Relaxed point defects in NbMg2Au3O6 (C2/m)

Each is one defect in a periodic cell, named by the atoms that it adds and removes. Nearby atoms may have rearranged, and its site needn't be the most stable one. Unless it was free, the lattice is the bulk crystal's, which may come from another functional.

Mg in place of one O atom (Au18Mg13Nb6O35, charge +2), loosely relaxed in r2SCAN:
72
Lattice="-7.1807 0 6.1556 -5.3824 9.3059 -0.0017 -8.9664 0 -6.1606" pbc="T T T"
O -9.917 1.456 -5.206
O -12.513 6.113 -5.159
Au -13.025 9.293 -4.018
Au -9.912 1.547 -3.156
Au -12.582 3.148 -3.101
Au -7.148 3.067 -3.114
Au -9.919 4.531 -3.088
Au -12.536 6.255 -3.115
Au -15.305 7.735 -3.149
Au -9.681 7.335 -2.97
O -9.878 1.597 -1.09
O -7.185 3.099 -1.052
O -12.573 6.225 -1.056
O -15.272 7.699 -1.085
O -7.322 9.304 -1.097
O -12.619 0 -0.977
O -7.163 0.001 -0.997
O -15.246 1.487 -0.957
O -12.551 3.152 -1.05
O -15.267 4.643 -1.028
O -9.882 4.633 -1.028
O -4.503 4.687 -1.028
O -17.935 6.159 -1.047
O -7.194 6.208 -1.038
O -4.549 1.547 -0.949
O -9.924 7.756 -0.949
Nb -10.715 0.003 -0.368
Nb -8.083 4.649 -0.174
Nb -13.477 4.695 -0.171
Nb -5.496 0.002 -0.106
Mg -8.07 1.555 0.042
Mg -13.453 1.655 -0.041
Mg -18.838 7.656 -0.036
Mg -13.458 7.764 0.044
Mg -2.799 1.543 0.114
Mg -16.163 3.094 0.081
Mg -10.782 3.116 0.096
Mg -5.426 3.106 0.103
Mg -16.177 6.191 0.09
Mg -10.794 6.203 0.098
Mg -5.403 6.201 0.098
Mg -8.181 7.737 0.118
O -14.561 9.303 0.941
O -11.648 1.446 0.978
O -14.312 3.199 0.995
O -8.923 3.159 0.996
O -3.572 3.204 1.02
O -17.166 4.623 1.024
O -11.793 4.672 1.022
O -6.407 4.656 1.024
O -14.321 6.145 1
O -8.953 6.077 1.018
O -6.323 7.836 0.958
O -17.036 7.861 0.992
O -6.284 1.497 1.079
O -11.673 7.808 1.076
O -9.098 9.294 1.075
Mg -12.392 0.02 2.126
Au -9.149 0.004 2.989
Au -8.861 3.135 3.043
Au -6.293 1.514 3.122
Au -6.306 4.656 3.071
Au -11.708 4.779 3.064
Au -14.289 6.171 3.053
Au -8.963 6.164 3.056
Au -11.68 7.793 3.115
Au -9.035 9.305 3.106
Au -11.43 2.001 3.192
O -8.989 3.083 5.112
O -11.669 7.807 5.195
Nb -12.761 9.3 5.877
Nb -9.892 4.618 5.997

Mg in place of one O atom (Au18Mg13Nb6O35, charge +4), loosely relaxed in r2SCAN:
72
Lattice="-7.1807 0 6.1556 -5.3824 9.3059 -0.0017 -8.9664 0 -6.1606" pbc="T T T"
O -12.462 6.129 -5.151
O -9.797 1.45 -5.077
Au -12.382 3.256 -3.138
Au -9.816 4.741 -3.081
Au -12.488 6.174 -3.104
Au -15.203 7.625 -3.136
Au -9.866 7.937 -3.129
Au -9.876 1.533 -3.022
Au -7.253 3.26 -2.985
Au -15.199 4.599 -3.039
Au -12.665 9.132 -2.981
Mg -13.508 1.573 -1.501
O -15.386 1.52 -1.08
O -4.441 4.63 -1.052
O -15.131 7.563 -1.079
O -9.896 7.832 -1.084
O -7.122 9.304 -1.056
O -12.462 0.007 -1
O -12.471 3.142 -1.032
O -7.216 3.181 -0.968
O -15.173 4.584 -0.988
O -9.712 4.76 -1.043
O -17.872 6.22 -0.998
O -12.523 6.154 -1.031
O -7.167 6.162 -1.004
O -12.564 9.266 -0.965
O -9.965 1.545 -0.932
O -4.492 1.54 -0.921
Nb -15.97 9.077 -0.322
Nb -5.351 0.041 -0.069
Mg -10.656 3.26 -0.126
Nb -13.428 4.692 -0.061
Mg -8.082 1.576 0.019
Mg -10.712 6.237 0.011
Mg -5.324 6.2 0.003
Mg -8.08 7.757 -0.042
Nb -5.419 9.272 -0.036
Mg -2.677 1.558 0.097
Mg -16.13 3.071 0.096
Mg -5.362 3.106 0.062
Nb -8.005 4.712 0.112
Mg -16.121 6.118 0.133
Mg -13.335 7.717 0.134
Mg -18.815 7.766 0.064
O -6.305 1.503 1.007
O -8.961 3.171 1.028
O -3.498 3.209 1.016
O -17.116 4.633 1.039
O -11.696 4.608 1.014
O -6.244 7.778 0.999
O -16.936 7.919 0.983
O -14.486 9.256 0.98
O -9.004 9.263 1.019
O -14.295 3.177 1.09
O -6.26 4.664 1.071
O -14.263 6.13 1.06
O -8.94 6.206 1.057
O -11.553 7.805 1.058
O -19.804 9.254 1.088
Mg -13.386 1.524 1.563
Au -6.514 1.514 3
Au -11.289 1.659 3.01
Au -11.652 4.557 3.046
Au -8.844 9.139 3.033
Au -14.404 9.26 3.036
Au -8.929 3.176 3.073
Au -14.288 6.232 3.114
Au -8.947 6.199 3.108
Au -11.614 7.752 3.091
O -8.949 3.098 5.135
O -11.631 7.81 5.142
Nb -9.84 4.662 5.992

Mg in place of one O atom (Au18Mg13Nb6O35, charge -2), loosely relaxed in r2SCAN:
72
Lattice="-7.1807 0 6.1556 -5.3824 9.3059 -0.0017 -8.9664 0 -6.1606" pbc="T T T"
Nb -11.575 4.697 -6.087
O -9.794 1.532 -5.385
O -12.477 6.21 -5.133
O -12.833 9.102 -4.966
Au -12.376 3.392 -3.215
Au -15.146 4.711 -3.127
Au -9.754 4.724 -3.116
Au -12.506 6.254 -3.059
Au -15.315 7.744 -3.063
Au -9.873 7.728 -3.132
Au -10.691 1.166 -3.036
Au -8.345 2.379 -2.882
Au -12.742 9.102 -2.905
Mg -13.195 1.569 -1.465
O -15.171 1.493 -1.13
O -4.496 1.567 -1.116
O -12.381 3.34 -1.117
O -15.104 4.685 -1.073
O -17.938 6.154 -1.06
O -9.886 7.762 -1.095
O -7.148 9.223 -1.057
O -7.112 3.2 -1.014
O -9.747 4.748 -1.018
O -4.351 4.704 -1.035
O -12.542 6.184 -1.01
O -7.102 6.225 -1.048
O -15.233 7.857 -0.935
O -12.526 9.287 -0.919
O -9.953 1.582 -0.544
Nb -5.235 0.09 -0.132
Mg -2.653 1.564 -0.127
Mg -16.054 3.09 -0.113
Mg -5.316 3.146 -0.078
Nb -7.951 4.659 -0.132
Mg -16.088 6.205 -0.077
O -12.525 0.574 0.013
Mg -10.704 6.257 0.019
Mg -5.306 6.252 -0.011
Mg -8.056 7.74 -0.003
Mg -18.806 7.835 0.015
Mg -8.009 1.567 0.088
Mg -10.653 3.272 0.054
Nb -13.417 4.64 0.081
Mg -13.344 7.737 0.053
Nb -10.664 0.009 0.196
O -3.607 0.009 0.837
O -14.214 3.118 0.889
O -3.526 3.128 0.913
O -16.978 4.641 0.95
O -6.186 1.558 0.956
O -11.647 4.695 1.047
O -6.222 4.709 0.997
O -14.287 6.166 1.022
O -8.873 6.17 1.009
O -17.012 7.635 0.99
O -11.537 7.806 1.027
O -6.262 7.792 0.998
O -8.793 3.253 1.053
O -14.237 9.203 1.107
Mg -13.478 1.45 1.53
Au -11.195 1.47 2.632
Au -6.287 1.543 2.969
Au -8.909 6.119 3.045
Au -8.876 3.187 3.074
Au -11.618 4.637 3.096
Au -14.284 6.156 3.066
Au -11.623 7.731 3.055
Au -14.231 9.196 3.106
Au -9.132 8.861 3.226
O -8.941 3.199 5.091
O -11.613 7.805 5.098
Nb -7.201 0.028 6.144

Mg in place of one O atom (Au18Mg13Nb6O35, charge +1, atomic moments summing to 0.8 μB), loosely relaxed in r2SCAN:
72
Lattice="-7.1807 0 6.1556 -5.3824 9.3059 -0.0017 -8.9664 0 -6.1606" pbc="T T T"
O -9.917 1.454 -5.219
O -12.516 6.105 -5.131
Au -12.933 9.276 -4.035
Au -9.871 1.543 -3.185
Au -7.075 3.018 -3.117
Au -12.572 3.15 -3.119
Au -9.899 4.558 -3.086
Au -12.554 6.244 -3.092
Au -15.285 7.735 -3.135
Au -9.775 7.429 -3.002
O -9.817 1.612 -1.143
O -12.565 3.189 -1.082
O -15.294 7.67 -1.079
O -7.325 9.298 -1.095
O -15.258 1.486 -0.962
O -7.159 3.092 -1.05
O -15.265 4.644 -1.024
O -9.883 4.633 -1.029
O -4.498 4.71 -1.008
O -17.949 6.167 -1.026
O -12.6 6.221 -1.04
O -7.19 6.216 -1.021
O -9.934 7.711 -0.958
O -18.029 9.211 -1.042
O -12.555 9.279 -0.998
O -4.598 1.479 -0.838
Nb -10.731 0.049 -0.43
Nb -8.08 4.634 -0.19
Mg -13.446 1.628 -0.146
Nb -13.487 4.684 -0.119
Nb -10.894 9.265 -0.091
Mg -8.068 1.541 0.025
Mg -18.833 7.667 0.041
Mg -13.495 7.758 0.044
Mg -2.811 1.511 0.128
Mg -16.163 3.094 0.079
Mg -10.781 3.115 0.095
Mg -5.436 3.075 0.143
Mg -16.188 6.21 0.089
Mg -10.804 6.191 0.092
Mg -5.398 6.195 0.123
Mg -8.177 7.711 0.107
O -11.657 1.415 0.74
O -9.198 0.009 0.901
O -14.298 3.16 0.98
O -8.902 3.157 0.971
O -3.568 3.184 1.012
O -17.148 4.628 1.029
O -6.403 4.649 1.026
O -11.789 4.684 1.014
O -14.352 6.144 1.023
O -8.954 6.057 1.021
O -6.317 7.835 0.971
O -17.041 7.891 1.025
O -6.328 1.47 1.105
O -11.703 7.778 1.105
O -9.078 9.237 1.073
Mg -12.245 0.251 2.144
Au -9.226 0.059 2.968
Au -8.805 3.14 3.031
Au -6.325 1.475 3.129
Au -6.306 4.654 3.076
Au -11.732 4.872 3.07
Au -14.345 6.188 3.073
Au -8.964 6.154 3.066
Au -11.712 7.788 3.141
Au -9.04 9.234 3.081
Au -11.328 2.217 3.326
O -8.972 3.099 5.119
O -11.665 7.794 5.219
Nb -12.765 9.286 5.876
Nb -9.89 4.619 6.005

Mg in place of one O atom (Au18Mg13Nb6O35, charge +3, atomic moments summing to 0.8 μB), loosely relaxed in r2SCAN:
72
Lattice="-7.1807 0 6.1556 -5.3824 9.3059 -0.0017 -8.9664 0 -6.1606" pbc="T T T"
O -12.47 6.128 -5.15
O -9.793 1.453 -5.076
Au -12.381 3.272 -3.142
Au -9.826 4.732 -3.067
Au -12.501 6.196 -3.1
Au -15.211 7.64 -3.12
Au -9.857 7.868 -3.113
Au -9.881 1.537 -3.011
Au -7.252 3.246 -2.99
Au -15.198 4.606 -3.045
Au -12.666 9.15 -2.977
Mg -13.492 1.587 -1.539
O -15.368 1.521 -1.073
O -15.156 7.621 -1.055
O -9.879 7.803 -1.067
O -12.47 0.021 -0.976
O -4.47 1.528 -0.99
O -12.473 3.157 -1.026
O -7.208 3.168 -0.97
O -15.169 4.603 -0.991
O -4.44 4.643 -1.042
O -9.729 4.732 -1.021
O -17.875 6.219 -1
O -12.541 6.169 -1.028
O -7.165 6.162 -0.998
O -12.559 9.279 -0.965
O -7.126 9.299 -1.035
O -9.964 1.55 -0.912
Nb -15.991 9.113 -0.233
Nb -5.33 0.057 -0.119
Mg -8.071 1.572 0.034
Mg -5.353 3.099 0.03
Mg -10.677 3.228 -0.045
Nb -13.423 4.701 -0.041
Mg -10.716 6.241 0.019
Mg -5.33 6.199 0.009
Mg -8.076 7.75 -0.021
Nb -5.415 9.273 -0.034
Mg -2.675 1.557 0.076
Mg -16.13 3.081 0.091
Nb -8.011 4.697 0.099
Mg -16.121 6.128 0.116
Mg -13.335 7.731 0.13
Mg -18.819 7.762 0.064
O -6.268 1.502 0.994
O -8.936 3.164 1.048
O -3.505 3.198 1.003
O -17.116 4.642 1.045
O -11.7 4.642 1.021
O -11.547 7.818 1.046
O -6.243 7.777 1.008
O -16.949 7.869 0.997
O -14.443 9.253 1.003
O -9.006 9.275 1.015
O -14.318 3.189 1.083
O -6.263 4.656 1.064
O -14.27 6.145 1.06
O -8.931 6.194 1.059
O -19.825 9.23 1.097
Mg -13.401 1.522 1.477
Au -11.321 1.59 2.783
Au -6.506 1.524 2.992
Au -8.839 9.131 3.036
Au -8.948 3.156 3.098
Au -11.654 4.587 3.062
Au -14.297 6.225 3.116
Au -8.944 6.189 3.109
Au -11.607 7.764 3.08
Au -14.381 9.245 3.061
O -11.633 7.81 5.138
O -8.938 3.101 5.152
Nb -9.841 4.664 6.003

Mg in place of one O atom (Au18Mg13Nb6O35, charge -1, atomic moments summing to 0.8 μB), loosely relaxed in r2SCAN:
72
Lattice="-7.1807 0 6.1556 -5.3824 9.3059 -0.0017 -8.9664 0 -6.1606" pbc="T T T"
O -9.773 1.543 -5.345
O -12.469 6.185 -5.129
O -12.827 9.124 -4.935
Au -12.421 3.389 -3.216
Au -10.691 1.209 -3.099
Au -15.155 4.713 -3.126
Au -9.767 4.716 -3.125
Au -12.522 6.259 -3.055
Au -9.873 7.723 -3.121
Au -15.315 7.765 -3.045
Au -8.318 2.396 -2.877
Au -12.741 9.131 -2.903
Mg -13.195 1.555 -1.476
O -15.171 1.489 -1.12
O -4.496 1.56 -1.108
O -12.401 3.33 -1.12
O -15.107 4.683 -1.07
O -9.747 4.736 -1.059
O -4.366 4.707 -1.055
O -17.914 6.161 -1.068
O -9.89 7.767 -1.092
O -7.132 3.182 -1.03
O -12.554 6.189 -1.009
O -7.1 6.224 -1.048
O -7.14 9.24 -1.035
O -15.239 7.865 -0.918
O -12.538 9.3 -0.936
O -9.961 1.552 -0.587
Nb -5.232 0.088 -0.105
Mg -2.652 1.575 -0.106
Mg -16.053 3.094 -0.11
Mg -5.322 3.139 -0.086
Nb -7.949 4.659 -0.13
Mg -16.083 6.202 -0.058
Nb -0.022 0.021 -0.007
O -12.516 0.541 -0.024
Mg -10.655 3.258 0.014
Nb -18.765 4.702 0.003
Mg -10.714 6.253 0.005
Mg -5.305 6.252 -0.004
Mg -8.057 7.737 -0.005
Mg -8.017 1.567 0.098
Nb -13.424 4.636 0.084
Mg -13.347 7.742 0.056
Mg -18.8 7.832 0.05
Nb -10.654 0 0.231
O -3.6 0.011 0.841
O -14.233 3.129 0.931
O -3.528 3.156 0.912
O -6.189 1.559 0.963
O -8.816 3.253 1.036
O -16.999 4.638 0.97
O -11.641 4.679 1.027
O -6.236 4.701 0.989
O -14.281 6.166 1.029
O -8.883 6.156 0.992
O -17.012 7.626 1.009
O -11.539 7.814 1.033
O -6.257 7.794 1.008
O -14.222 9.22 1.128
Mg -13.442 1.448 1.482
Au -11.181 1.451 2.665
Au -6.283 1.548 2.978
Au -8.906 6.115 3.033
Au -8.877 3.178 3.061
Au -11.618 4.635 3.073
Au -14.272 6.169 3.068
Au -11.6 7.748 3.066
Au -14.211 9.208 3.126
Au -9.117 8.825 3.21
O -8.937 3.188 5.086
O -11.593 7.816 5.119

Mg in place of one O atom (Au18Mg13Nb6O35, charge -3, atomic moments summing to 0.8 μB), loosely relaxed in r2SCAN:
72
Lattice="-7.1807 0 6.1556 -5.3824 9.3059 -0.0017 -8.9664 0 -6.1606" pbc="T T T"
O -9.774 1.54 -5.34
O -12.427 6.162 -5.136
O -12.822 9.112 -4.951
Au -12.372 3.328 -3.245
Au -9.756 4.748 -3.198
Au -15.135 4.748 -3.053
Au -12.498 6.224 -3.058
Au -9.857 7.726 -3.111
Au -10.482 1.278 -3.017
Au -8.112 2.543 -3.032
Au -15.365 7.796 -3.012
Au -18.062 9.112 -2.88
Au -12.786 9.116 -2.892
O -15.367 1.402 -1.221
Mg -13.385 1.774 -1.224
O -12.272 3.402 -1.204
O -4.474 1.589 -1.066
O -4.392 4.719 -1.051
O -9.616 4.801 -1.122
O -17.894 6.283 -1.062
O -9.861 7.779 -1.084
O -15.083 4.732 -1.03
O -12.551 6.192 -1.002
O -7.063 6.22 -1.025
O -7.17 9.226 -1.025
O -15.235 7.891 -0.869
O -12.52 9.303 -0.917
O -7.129 3.181 -0.842
O -9.942 1.542 -0.559
Nb -5.226 0.092 -0.111
Mg -2.648 1.582 -0.053
Mg -16.078 3.118 -0.138
Mg -10.577 3.317 -0.137
Nb -0.04 0.007 0.01
O -12.492 0.563 0.009
Mg -5.293 3.167 0.008
Nb -7.915 4.693 -0.038
Mg -16.064 6.187 -0.027
Mg -10.688 6.268 -0.033
Mg -5.278 6.259 0.032
Mg -8.054 7.746 0.005
Mg -8.008 1.577 0.113
Mg -13.333 7.732 0.05
Mg -18.79 7.847 0.076
Nb -13.286 4.604 0.203
Nb -10.645 0.004 0.306
O -14.139 2.861 0.413
O -3.597 0.012 0.863
O -3.476 3.194 0.906
O -17.046 4.639 0.907
O -11.511 4.721 0.905
O -6.16 1.567 0.961
O -14.255 6.152 1.03
O -8.887 6.197 1.017
O -17.006 7.622 1.023
O -11.509 7.82 1.033
O -6.274 7.781 1.021
O -8.875 3.267 1.05
O -6.196 4.754 1.065
O -14.16 9.217 1.137
Mg -13.443 1.436 1.542
Au -11.172 1.376 2.721
Au -6.291 1.511 2.94
Au -12.805 3.665 2.939
Au -8.938 6.236 3.048
Au -8.958 3.235 3.052
Au -14.196 6.145 3.084
Au -11.553 7.731 3.073
Au -14.207 9.16 3.136
O -8.942 3.158 5.061
O -11.585 7.802 5.13
Nb -9.866 4.734 5.935

Mg in place of one Au atom (Au17Mg13Nb6O36, charge +1), relaxed in r2SCAN:
72
Lattice="-7.1807 0 6.1556 -5.3824 9.3059 -0.0017 -8.9664 0 -6.1606" pbc="T T T"
Nb -8.98 0.018 -6.147
O -12.515 6.135 -5.148
O -9.824 1.482 -5.042
Au -12.53 0.012 -3.084
Au -7.202 0.019 -3.08
Mg -9.866 1.663 -3.088
Au -12.529 3.081 -3.096
Au -7.202 3.089 -3.077
Au -15.242 4.637 -3.072
Au -9.862 4.62 -3.087
Au -12.55 6.195 -3.095
Au -15.248 7.779 -3.086
Au -9.873 7.76 -3.096
O -9.907 1.488 -1.13
O -12.513 0.005 -1.04
O -7.128 0.006 -1.035
O -1.737 0.005 -1.022
O -15.284 1.512 -1.017
O -4.507 1.506 -1.024
O -12.585 3.141 -1.046
O -7.216 3.152 -1.032
O -15.201 4.649 -1.021
O -9.795 4.643 -1.044
O -4.453 4.647 -1.035
O -7.212 6.142 -1.017
O -17.943 6.176 -1.031
O -12.594 6.159 -1.038
O -15.27 7.792 -1.039
O -9.899 7.804 -1.039
Nb -10.75 0.021 -0.032
Nb -5.384 -0.001 0.007
Mg -13.456 1.549 -0.007
Mg -2.683 1.548 0.016
Mg -8.079 1.551 -0.026
Mg -16.149 3.095 0.015
Mg -10.764 3.096 -0.034
Mg -5.38 3.092 -0.004
Nb -13.455 4.657 0.002
Mg -16.143 6.208 0.015
Mg -10.767 6.201 -0.034
Mg -5.378 6.21 -0.003
Mg -18.835 7.76 0.006
Mg -13.457 7.754 -0.009
Mg -8.075 7.754 -0.02
Nb -8.068 4.655 0.063
O -14.407 0.002 1.033
O -9.029 0.006 1.007
O -11.627 1.512 1.004
O -6.261 1.512 1.02
O -14.33 3.137 1.029
O -8.96 3.118 1.007
O -3.541 3.149 1.02
O -17.114 4.64 1.026
O -11.705 4.64 1.004
O -6.313 4.642 1.03
O -14.321 6.165 1.024
O -8.967 6.177 1.012
O -17.012 7.809 1.007
O -11.634 7.791 1.017
O -6.259 7.79 1.026
O -9.015 9.302 1.028
Au -11.655 1.555 3.07
Au -6.283 1.555 3.08
Au -8.974 3.08 3.073
Au -11.667 4.642 3.059
Au -14.351 6.203 3.085
Au -8.973 6.208 3.072
Au -11.664 7.755 3.081
Au -14.354 9.304 3.068
O -8.981 3.114 5.138
O -11.688 7.802 5.143
Nb -9.873 4.657 6.076

Nb in place of one O atom (Au18Mg12Nb7O35, charge +1), loosely relaxed in r2SCAN:
72
Lattice="-7.1807 0 6.1556 -5.3824 9.3059 -0.0017 -8.9664 0 -6.1606" pbc="T T T"
Nb -14.392 9.286 -5.998
O -12.473 6.061 -5.202
O -9.8 1.48 -5.083
O -12.868 8.992 -4.878
Au -12.662 3.237 -3.302
Au -9.763 4.832 -3.249
Au -12.464 6.194 -3.168
Au -7.31 3.022 -3.138
Au -15.135 7.563 -3.087
Au -9.839 7.843 -3.103
Au -12.482 9.182 -2.913
Au -17.423 9.078 -2.694
Au -9.566 1.151 -2.612
Mg -13.529 1.342 -1.422
Mg -10.654 3.082 -1.433
O -12.676 3.181 -1.238
O -9.719 4.763 -1.175
O -15.418 1.474 -1.062
O -7.216 3.107 -1.064
O -15.325 4.602 -1.106
O -4.452 4.663 -1.134
O -17.959 6.25 -1.067
O -12.485 6.226 -1.09
O -7.135 6.165 -1.075
O -15.157 7.66 -1.015
O -9.902 7.821 -1.018
O -7.133 9.237 -1.017
O -12.372 9.286 -0.901
O -4.44 1.407 -0.769
Nb -13.568 4.82 -0.359
Nb -10.765 0.004 -0.168
Mg -5.34 6.222 -0.058
Mg -8.061 7.704 -0.059
Mg -8.017 1.54 0.018
Mg -16.158 3.023 0.046
Mg -5.357 3.07 -0.036
Nb -8.013 4.626 -0.018
Mg -16.182 6.22 -0.023
Mg -10.705 6.171 -0.036
Mg -13.39 7.81 0.027
Mg -2.643 1.482 0.119
O -12.664 0.734 0.215
O -10.59 2.003 0.186
Mg -18.874 7.767 0.164
Nb -10.642 9.25 0.258
O -14.19 3.118 0.933
O -3.514 3.201 0.898
O -11.812 4.448 0.888
O -17.078 4.657 0.9
O -6.22 4.671 0.935
O -16.952 7.822 0.924
O -14.439 9.3 0.923
O -14.263 6.042 0.968
O -8.953 6.113 0.982
O -6.313 7.68 1.02
O -6.27 1.524 1.052
Nb -12.277 2.458 1.103
O -8.615 3.234 1.134
O -11.631 7.647 1.084
O -8.95 9.177 1.164
Au -6.503 1.515 3.042
Au -6.316 4.632 2.979
Au -11.677 4.683 2.962
Au -14.282 6.171 3.038
Au -8.98 6.212 3.028
Au -8.979 3.101 3.105
Au -11.604 7.749 3.127
Au -14.421 9.281 3.057
Au -11.652 1.519 3.297
O -8.987 3.04 5.139
O -11.594 7.869 5.155
Nb -9.85 4.655 5.881

Nb in place of one O atom (Au18Mg12Nb7O35, charge +3), loosely relaxed in r2SCAN:
72
Lattice="-7.1807 0 6.1556 -5.3824 9.3059 -0.0017 -8.9664 0 -6.1606" pbc="T T T"
O -9.869 1.523 -5.148
O -12.547 6.078 -5.132
Au -12.662 9.289 -4.049
Au -9.707 1.71 -3.142
Au -12.565 3.117 -3.066
Au -7.195 3.17 -3.074
Au -9.916 4.639 -3.084
Au -12.571 6.152 -3.095
Au -15.125 7.552 -3.142
Au -10.051 7.542 -2.939
Nb -16.171 9.299 -1.384
O -9.83 1.627 -1.066
O -15.217 7.662 -1.069
O -7.193 0.011 -0.983
O -12.563 3.115 -1.007
O -7.196 3.134 -1.023
O -15.246 4.618 -1.03
O -9.877 4.684 -1.025
O -4.503 4.659 -1.015
O -17.944 6.183 -1.005
O -12.576 6.194 -1.038
O -7.229 6.215 -1.029
O -18.07 9.304 -0.995
O -15.239 1.471 -0.933
O -4.566 1.569 -0.934
O -9.95 7.76 -0.933
O -7.234 9.304 -0.921
Nb -5.521 0.015 -0.105
Nb -13.468 4.674 -0.11
Nb -8.093 4.68 -0.116
Nb -5.483 9.293 -0.058
Mg -16.166 3.097 0.042
Mg -5.404 6.184 0.048
Mg -13.437 7.743 0.043
Mg -2.772 1.549 0.13
Mg -13.476 1.63 0.072
Mg -8.055 1.59 0.051
Mg -5.418 3.121 0.14
Mg -10.768 3.175 0.051
Mg -16.16 6.125 0.054
Mg -10.795 6.213 0.134
Mg -18.86 7.661 0.065
Mg -8.163 7.748 0.128
O -14.343 3.223 1.041
O -8.958 3.163 1.014
O -17.164 4.617 1.029
O -11.79 4.675 1.049
O -6.41 4.662 1.041
O -14.338 6.158 1.013
O -6.287 7.759 1.01
O -8.925 0.006 1.133
O -6.275 1.509 1.102
O -11.696 1.68 1.136
O -3.561 3.194 1.054
O -8.959 6.102 1.061
O -17.078 7.634 1.132
O -11.665 7.813 1.095
O -9.108 9.305 1.062
Nb -10.817 0.005 1.493
Au -3.868 0.002 3.068
Au -6.28 1.584 3.149
Au -8.988 3.1 3.06
Au -6.329 4.61 3.078
Au -11.712 4.706 3.089
Au -14.375 6.224 3.064
Au -8.988 6.17 3.1
Au -11.668 7.73 3.138
Au -8.718 0.008 3.203
Au -11.829 1.794 3.217
O -9.015 3.074 5.123
O -11.665 7.817 5.215
Nb -9.895 4.608 6.019

Nb in place of one O atom (Au18Mg12Nb7O35, charge +5), loosely relaxed in r2SCAN:
72
Lattice="-7.1807 0 6.1556 -5.3824 9.3059 -0.0017 -8.9664 0 -6.1606" pbc="T T T"
O -9.863 1.406 -5.21
O -12.46 6.156 -5.143
Au -12.799 9.283 -3.693
Au -9.846 1.491 -3.181
Au -15.228 7.739 -3.175
Au -12.555 3.138 -3.086
Au -7.09 3.054 -3.104
Au -9.876 4.415 -3.102
Au -15.24 4.643 -3.083
Au -12.491 6.242 -3.105
Au -9.664 7.016 -2.772
O -1.964 0.005 -1.179
O -9.86 1.633 -1.126
O -12.556 6.195 -1.051
O -15.25 7.639 -1.12
O -7.156 0.007 -0.973
O -12.498 3.136 -1.034
O -7.168 3.139 -1.044
O -15.204 4.593 -1.035
O -9.826 4.64 -1.045
O -4.457 4.731 -1.021
O -17.883 6.149 -1.029
O -7.19 6.229 -1.046
O -17.982 9.3 -1.032
O -15.237 1.452 -0.947
O -4.603 1.513 -0.897
O -9.969 7.85 -0.9
Nb -16.055 9.294 -0.564
Mg -13.448 1.643 -0.109
Nb -13.438 4.669 -0.13
Nb -8.045 4.677 -0.123
Mg -18.831 7.649 -0.116
Nb -5.543 0.023 0.04
Mg -8.076 1.587 0.023
Mg -16.126 6.106 0.033
Mg -13.458 7.737 0.031
Mg -2.804 1.552 0.115
Mg -16.126 3.068 0.065
Mg -5.423 3.129 0.132
Mg -10.735 3.165 0.056
Mg -10.787 6.217 0.119
Mg -5.367 6.222 0.098
Mg -8.188 7.753 0.122
O -14.599 9.3 0.865
O -11.668 1.314 0.952
O -14.264 3.144 1.007
O -8.926 3.166 1.009
O -3.557 3.211 1.036
O -17.117 4.581 1.023
O -11.757 4.676 1.043
O -6.376 4.693 1.044
O -14.325 6.128 1.007
O -8.945 6.106 1.032
O -6.267 7.886 0.956
O -17.047 7.995 0.955
O -3.678 0.004 1.085
O -6.326 1.547 1.132
O -11.714 7.791 1.128
Nb -17.435 9.305 2.301
Au -9.215 0.004 2.905
Au -8.85 3.145 3.038
Au -14.288 6.18 3.045
Au -3.64 0.009 3.088
Au -11.689 4.896 3.072
Au -8.922 6.183 3.07
Au -11.703 7.818 3.146
Au -6.311 1.523 3.155
Au -11.381 2.28 3.366
O -8.981 3.086 5.104
O -11.658 7.837 5.206
Nb -12.829 9.299 5.822
Nb -9.866 4.617 6.04

Nb in place of one O atom (Au18Mg12Nb7O35, charge -1), loosely relaxed in r2SCAN:
72
Lattice="-7.1807 0 6.1556 -5.3824 9.3059 -0.0017 -8.9664 0 -6.1606" pbc="T T T"
Nb -9.013 0.001 -6
O -9.872 1.527 -5.272
O -12.486 6.097 -5.101
O -12.886 9.055 -4.869
Au -11.669 0.541 -3.259
Au -12.686 3.201 -3.263
Au -9.686 4.759 -3.31
Au -7.183 3.017 -3.108
Au -15.217 4.705 -3.075
Au -12.573 6.151 -3.048
Au -9.929 7.639 -2.986
Au -15.307 7.76 -2.932
Au -12.597 9.181 -2.899
Au -9.403 1.645 -2.776
Mg -13.511 1.14 -1.541
Mg -10.728 3.292 -1.279
O -9.498 4.851 -1.284
O -12.83 2.979 -1.172
O -15.408 1.418 -1.15
O -7.193 3.153 -1.06
O -4.421 4.753 -1.062
O -17.954 6.299 -1.051
O -15.152 4.629 -1.019
O -12.607 6.195 -1.006
O -7.074 6.213 -0.982
O -9.931 7.809 -0.977
O -7.193 9.207 -0.97
O -4.546 1.444 -0.935
O -12.516 9.295 -0.898
O -15.34 7.923 -0.803
O -12.578 0.334 -0.1
Mg -2.71 1.531 -0.067
O -10.468 1.748 -0.075
Mg -16.129 3.046 -0.119
Mg -5.36 3.123 -0.081
Mg -16.118 6.166 -0.061
Mg -10.736 6.176 -0.098
Mg -8.123 1.591 0.004
Nb -8.004 4.688 0.04
Mg -5.327 6.256 0.037
Mg -13.425 7.741 0.028
Mg -8.094 7.72 0.01
Nb -5.362 0.013 0.16
Nb -13.425 4.653 0.156
Mg -18.864 7.788 0.225
O -11.419 4.316 0.297
Nb -16.126 9.201 0.577
Nb -12.263 2.452 0.886
O -3.547 3.186 0.886
O -17.077 4.601 0.861
O -6.291 1.603 0.99
O -14.365 2.877 0.966
O -6.234 4.694 1.009
O -8.983 6.149 1.012
O -8.826 -0.001 1.125
O -8.676 3.232 1.079
O -14.307 6.173 1.084
O -17.071 7.525 1.14
O -11.616 7.694 1.088
O -6.329 7.751 1.098
O -9.057 9.214 1.064
Au -11.463 1.144 3.017
Au -6.51 1.582 2.979
Au -9.059 3.16 3.043
Au -11.945 4.134 2.961
Au -14.216 6.196 3.135
Au -9.005 6.255 3.063
Au -11.569 7.748 3.136
Au -14.275 9.198 3.167
O -9.039 3.12 5.062
O -11.574 7.876 5.172
Nb -9.885 4.703 5.957
